Relaxed structures: I41/amd ZrSiO4(100) on Fm-3m Tl2PtCl6(111)

2 cells of ZrSiO4(100) on 2 of Tl2PtCl6(111), with [010] along [10-1]; the film is strained by +3.8% and −0.9% in the plane and −0.1% along its normal. The learned potential PET-MAD placed the film on the substrate, for up to three pairs of terminations. DFT then relaxed up to 6 Å on each side of the interface, with the rest of the substrate held and the rest of the film rigid, and the same atoms of each slab alone.

The interface (48 Cl, 96 O, 8 Pt, 24 Si, 16 Tl and 24 Zr atoms), relaxed in r2SCAN+rVV10:
216
Lattice="6.8572 0 0 0 11.8771 0 0 0 53.76" pbc="T T F"
Cl 1.657 0.954 6.655
Cl 5.207 0.952 6.655
Cl 3.431 4.026 6.659
Cl 1.778 6.891 6.655
Cl 5.085 6.892 6.655
Cl 0.003 9.964 6.659
Tl 0.015 3.957 6.756
Tl 3.443 9.895 6.756
Pt 3.43 5.936 7.99
Pt 0.001 11.875 7.99
Cl 6.851 1.898 9.354
Tl 3.428 1.979 9.41
Cl 1.783 4.987 9.351
Cl 5.07 4.986 9.359
Cl 3.422 7.836 9.354
Tl 0 7.917 9.41
Cl 1.641 10.925 9.359
Cl 5.211 10.926 9.351
Tl 0 0 12.233
Tl 3.429 5.939 12.233
Cl 3.429 0.079 12.289
Cl 1.783 2.93 12.289
Cl 5.074 2.93 12.289
Cl 0 6.018 12.289
Cl 1.646 8.868 12.289
Cl 5.212 8.868 12.289
Pt 3.429 1.979 13.633
Pt 0 7.918 13.633
Cl 1.783 1.029 14.977
Cl 5.074 1.029 14.977
Cl 3.429 3.88 14.977
Tl 0 3.959 15.033
Cl 1.646 6.968 14.977
Cl 5.212 6.968 14.977
Cl 0 9.818 14.977
Tl 3.429 9.898 15.033
Tl 3.429 1.979 17.832
Tl 0 7.918 17.832
Cl 0 2.059 17.888
Cl 1.646 4.909 17.888
Cl 5.212 4.909 17.888
Cl 3.429 7.997 17.888
Cl 1.783 10.848 17.888
Cl 5.074 10.848 17.888
Pt 0 3.959 19.232
Pt 3.429 9.898 19.232
Tl 0 0 20.632
Cl 1.646 3.009 20.576
Cl 5.212 3.009 20.576
Cl 0 5.859 20.576
Tl 3.429 5.939 20.632
Cl 1.783 8.947 20.576
Cl 5.074 8.947 20.576
Cl 3.429 11.798 20.576
Cl 5.265 0.887 23.437
Tl 6.837 3.98 23.412
Cl 5.017 6.827 23.438
Tl 3.445 9.918 23.412
Cl 1.659 0.902 23.502
Cl 1.764 6.841 23.501
Cl 3.379 4.051 23.681
Cl 0.045 9.988 23.68
Pt 0.009 0.107 24.919
Pt 3.414 6.048 24.919
Cl 6.809 2.157 25.955
Cl 3.469 8.097 25.957
Tl 3.457 2.138 26.182
Tl 6.822 8.077 26.182
Cl 5.104 5.226 26.344
Cl 5.173 11.164 26.343
Cl 1.806 5.23 26.451
Cl 1.617 11.168 26.452
O 1.814 1.935 28.294
O 5.063 2.841 28.29
O 1.608 7.874 28.294
O 5.214 8.779 28.29
O 6.386 0.564 29.337
O 0.488 4.214 29.31
O 3.892 6.503 29.338
O 2.933 10.153 29.311
O 3.942 0.524 29.352
Si 5.149 1.645 29.378
Si 1.718 3.125 29.384
O 2.932 4.233 29.41
O 6.336 6.463 29.351
Si 5.129 7.583 29.378
Si 1.702 9.064 29.384
O 0.488 10.172 29.41
Zr 1.718 0.202 29.451
Zr 5.11 4.567 29.455
Zr 1.703 6.141 29.452
Zr 5.168 10.505 29.455
O 1.681 2.1 30.678
O 5.162 2.664 30.676
O 1.738 8.038 30.678
O 5.117 8.603 30.676
O 5.133 5.013 31.511
O 1.691 5.694 31.511
O 5.145 10.951 31.511
O 1.729 11.633 31.51
Si 5.141 0.174 32.727
O 3.896 1.223 32.727
O 6.39 1.216 32.736
Zr 1.71 1.645 32.734
Zr 5.14 3.121 32.733
O 0.46 3.548 32.738
O 2.953 3.547 32.724
Si 1.706 4.593 32.725
Si 5.136 6.113 32.727
O 3.889 7.157 32.734
O 6.382 7.16 32.73
Zr 1.711 7.583 32.734
Zr 5.137 9.06 32.733
O 0.467 9.487 32.726
O 2.961 9.485 32.735
Si 1.716 10.531 32.725
O 5.134 5.028 33.941
O 1.716 5.677 33.94
O 5.134 10.967 33.941
O 1.716 11.615 33.94
O 1.71 2.058 34.811
O 5.137 2.708 34.811
O 1.71 7.996 34.811
O 5.137 8.647 34.811
Zr 1.708 0.158 36.025
O 3.892 0.568 36.027
O 6.38 0.572 36.023
Si 5.137 1.62 36.024
Si 1.712 3.146 36.024
O 0.469 4.196 36.024
O 2.957 4.197 36.026
Zr 5.138 4.606 36.025
Zr 1.708 6.096 36.025
O 3.892 6.506 36.027
O 6.38 6.51 36.023
Si 5.137 7.558 36.024
Si 1.712 9.084 36.024
O 0.469 10.134 36.024
O 2.957 10.136 36.026
Zr 5.138 10.545 36.025
O 1.705 2.059 37.239
O 5.144 2.708 37.238
O 1.705 7.998 37.239
O 5.144 8.646 37.238
O 5.138 5.027 38.109
O 1.709 5.678 38.109
O 5.138 10.966 38.109
O 1.709 11.616 38.109
Si 5.141 0.177 39.323
O 3.898 1.227 39.323
O 6.386 1.228 39.324
Zr 1.71 1.637 39.323
Zr 5.136 3.127 39.323
O 0.464 3.537 39.325
O 2.952 3.541 39.321
Si 1.708 4.589 39.322
Si 5.141 6.115 39.323
O 3.898 7.165 39.323
O 6.386 7.166 39.324
Zr 1.71 7.575 39.323
Zr 5.136 9.066 39.323
O 0.464 9.475 39.325
O 2.952 9.48 39.321
Si 1.708 10.528 39.322
O 5.134 5.028 40.537
O 1.716 5.677 40.536
O 5.134 10.967 40.537
O 1.716 11.615 40.536
O 1.71 2.058 41.407
O 5.137 2.708 41.407
O 1.71 7.996 41.407
O 5.137 8.647 41.407
Zr 1.709 0.14 42.621
O 3.891 0.58 42.617
O 6.385 0.579 42.614
Si 5.139 1.625 42.619
Si 1.709 3.14 42.62
O 0.463 4.187 42.615
O 2.956 4.187 42.616
Zr 5.138 4.624 42.622
Zr 1.709 6.079 42.621
O 3.891 6.518 42.617
O 6.385 6.518 42.614
Si 5.139 7.564 42.619
Si 1.709 9.079 42.62
O 0.463 10.126 42.615
O 2.956 10.125 42.616
Zr 5.138 10.563 42.622
O 1.709 2.036 43.831
O 5.137 2.73 43.831
O 1.709 7.975 43.831
O 5.137 8.668 43.831
O 5.14 5.087 44.684
O 1.706 5.616 44.684
O 5.14 11.025 44.684
O 1.706 11.555 44.684
Zr 1.709 1.57 45.871
Zr 5.137 3.189 45.871
Zr 1.709 7.509 45.871
Zr 5.137 9.127 45.871
Si 5.138 0.14 46.026
O 3.923 1.257 46.044
O 6.354 1.257 46.043
O 0.493 3.506 46.042
O 2.925 3.506 46.039
Si 1.709 4.622 46.025
Si 5.138 6.078 46.026
O 3.923 7.196 46.044
O 6.354 7.196 46.043
O 0.493 9.444 46.042
O 2.925 9.444 46.039
Si 1.709 10.56 46.025
O 5.138 4.853 47.08
O 1.71 5.847 47.08
O 5.138 10.791 47.08
O 1.71 11.786 47.08

The strained slab of I41/amd ZrSiO4(100) alone (96 O, 24 Si and 24 Zr atoms), relaxed in r2SCAN+rVV10:
144
Lattice="6.8572 0 0 0 11.8771 0 0 0 32" pbc="T T F"
O 1.711 1.885 6.598
O 5.139 2.886 6.598
O 1.711 7.824 6.598
O 5.139 8.824 6.598
O 3.926 0.539 7.636
O 6.352 0.539 7.636
O 0.498 4.232 7.635
O 2.923 4.232 7.636
O 3.926 6.478 7.636
O 6.352 6.478 7.636
O 0.498 10.171 7.635
O 2.923 10.171 7.636
Si 5.139 1.658 7.652
Si 1.71 3.113 7.652
Si 5.139 7.596 7.652
Si 1.71 9.052 7.652
Zr 1.71 0.221 7.8
Zr 5.139 4.551 7.8
Zr 1.71 6.159 7.8
Zr 5.139 10.489 7.8
O 1.71 2.12 8.989
O 5.14 2.651 8.989
O 1.71 8.059 8.989
O 5.14 8.59 8.989
O 5.14 5.006 9.845
O 1.71 5.704 9.845
O 5.14 10.945 9.845
O 1.71 11.643 9.845
Si 5.139 0.175 11.054
O 3.893 1.222 11.054
O 6.386 1.221 11.057
Zr 1.711 1.655 11.053
Zr 5.139 3.117 11.053
O 2.957 3.55 11.054
O 0.464 3.552 11.057
Si 1.711 4.597 11.054
Si 5.139 6.114 11.054
O 3.893 7.161 11.054
O 6.386 7.159 11.057
Zr 1.711 7.593 11.053
Zr 5.139 9.056 11.053
O 0.464 9.49 11.057
O 2.957 9.488 11.054
Si 1.711 10.535 11.054
O 5.135 5.032 12.267
O 1.716 5.68 12.266
O 5.135 10.97 12.267
O 1.716 11.618 12.266
O 1.71 2.061 13.137
O 5.138 2.711 13.137
O 1.71 7.999 13.137
O 5.138 8.65 13.137
O 6.381 0.575 14.349
O 6.381 6.513 14.349
Zr 1.708 0.161 14.351
O 3.893 0.571 14.354
Si 5.137 1.623 14.351
Si 1.713 3.149 14.351
O 0.47 4.199 14.351
O 2.957 4.2 14.352
Zr 5.139 4.609 14.351
Zr 1.708 6.099 14.351
O 3.893 6.509 14.354
Si 5.137 7.561 14.351
Si 1.713 9.088 14.351
O 0.47 10.137 14.351
O 2.957 10.139 14.352
Zr 5.139 10.548 14.351
O 1.706 2.062 15.566
O 5.145 2.711 15.565
O 1.706 8.001 15.566
O 5.145 8.649 15.565
O 5.138 5.03 16.435
O 1.709 5.681 16.435
O 5.138 10.969 16.435
O 1.709 11.619 16.435
Si 5.141 0.18 17.649
O 3.898 1.23 17.649
Zr 1.71 1.64 17.65
Zr 5.137 3.13 17.65
O 2.952 3.544 17.648
Si 1.709 4.592 17.649
Si 5.141 6.118 17.649
O 3.898 7.168 17.649
Zr 1.71 7.578 17.65
Zr 5.137 9.069 17.65
O 2.952 9.483 17.648
Si 1.709 10.531 17.649
O 6.386 1.231 17.651
O 0.464 3.54 17.652
O 6.386 7.17 17.651
O 0.464 9.478 17.652
O 5.135 5.032 18.864
O 1.716 5.68 18.863
O 5.135 10.97 18.864
O 1.716 11.618 18.863
O 1.71 2.061 19.734
O 5.138 2.711 19.734
O 1.71 7.999 19.734
O 5.138 8.65 19.734
Zr 1.71 0.143 20.947
O 3.892 0.583 20.944
O 6.385 0.582 20.941
Si 5.139 1.628 20.946
Si 1.71 3.143 20.946
O 0.463 4.19 20.942
O 2.956 4.19 20.942
Zr 5.138 4.627 20.948
Zr 1.71 6.082 20.947
O 3.892 6.521 20.944
O 6.385 6.521 20.941
Si 5.139 7.567 20.946
Si 1.71 9.082 20.946
O 0.463 10.129 20.942
O 2.956 10.128 20.942
Zr 5.138 10.566 20.948
O 1.709 2.039 22.158
O 5.138 2.733 22.157
O 1.709 7.978 22.158
O 5.138 8.671 22.157
O 5.141 5.09 23.01
O 1.707 5.619 23.01
O 5.141 11.028 23.01
O 1.707 11.558 23.01
Zr 1.709 1.574 24.197
Zr 5.138 3.192 24.198
Zr 1.709 7.512 24.197
Zr 5.138 9.13 24.198
Si 5.139 0.143 24.353
O 3.924 1.26 24.37
O 6.354 1.26 24.369
O 0.494 3.509 24.369
O 2.925 3.509 24.366
Si 1.71 4.625 24.351
Si 5.139 6.081 24.353
O 3.924 7.199 24.37
O 6.354 7.199 24.369
O 0.494 9.447 24.369
O 2.925 9.447 24.366
Si 1.71 10.563 24.351
O 5.139 4.856 25.406
O 1.71 5.85 25.406
O 5.139 10.794 25.406
O 1.71 11.789 25.406
